Relaxed crystal structures

InNb2S4 (Imm2), relaxed in r2SCAN+rVV10:
{"group": "Imm2", "cell": {"a": 3.357, "b": 15.658, "c": 5.798}, "sites": [["In", "2a", 0, 0, 0], ["Nb", "4d", 0, 0.2508, 0.026], ["S", "4d", 0, 0.1505, 0.6928], ["S", "4d", 0, 0.3486, 0.6922]]}

InSn2S4 (P21/m), relaxed in r2SCAN+rVV10:
{"group": "P2_1/m", "cell": {"a": 11.696, "b": 3.833, "c": 14.187, "beta": 85.52}, "sites": [["In", "2e", 0.4304, 0.25, 0.1116], ["In", "2e", 0.9269, 0.25, 0.4068], ["Sn", "2e", 0.4327, 0.25, 0.6087], ["Sn", "2e", 0.9282, 0.25, 0.8924], ["Sn", "2e", 0.7756, 0.25, 0.6721], ["Sn", "2e", 0.2638, 0.25, 0.8582], ["S", "2e", 0.2272, 0.25, 0.191], ["S", "2e", 0.7103, 0.25, 0.339], ["S", "2e", 0.1328, 0.25, 0.4752], ["S", "2e", 0.6291, 0.25, 0.015], ["S", "2e", 0.5052, 0.25, 0.7805], ["S", "2e", 0.0037, 0.25, 0.7048], ["S", "2e", 0.4161, 0.25, 0.4277], ["S", "2e", 0.9086, 0.25, 0.098]]}

InSn2S4 (P21/m), relaxed in r2SCAN+rVV10:
{"group": "P2_1/m", "cell": {"a": 12.004, "b": 3.841, "c": 14.122, "beta": 85.33}, "sites": [["In", "2e", 0.4337, 0.25, 0.0995], ["In", "2e", 0.9276, 0.25, 0.4131], ["Sn", "2e", 0.4323, 0.25, 0.6131], ["Sn", "2e", 0.9067, 0.25, 0.8826], ["Sn", "2e", 0.7273, 0.25, 0.6726], ["Sn", "2e", 0.2054, 0.25, 0.8254], ["S", "2e", 0.2331, 0.25, 0.2003], ["S", "2e", 0.7061, 0.25, 0.3512], ["S", "2e", 0.1281, 0.25, 0.4684], ["S", "2e", 0.6297, 0.25, 0.0067], ["S", "2e", 0.5188, 0.25, 0.7742], ["S", "2e", 0.0384, 0.25, 0.7112], ["S", "2e", 0.4179, 0.25, 0.4308], ["S", "2e", 0.9216, 0.25, 0.0908]]}
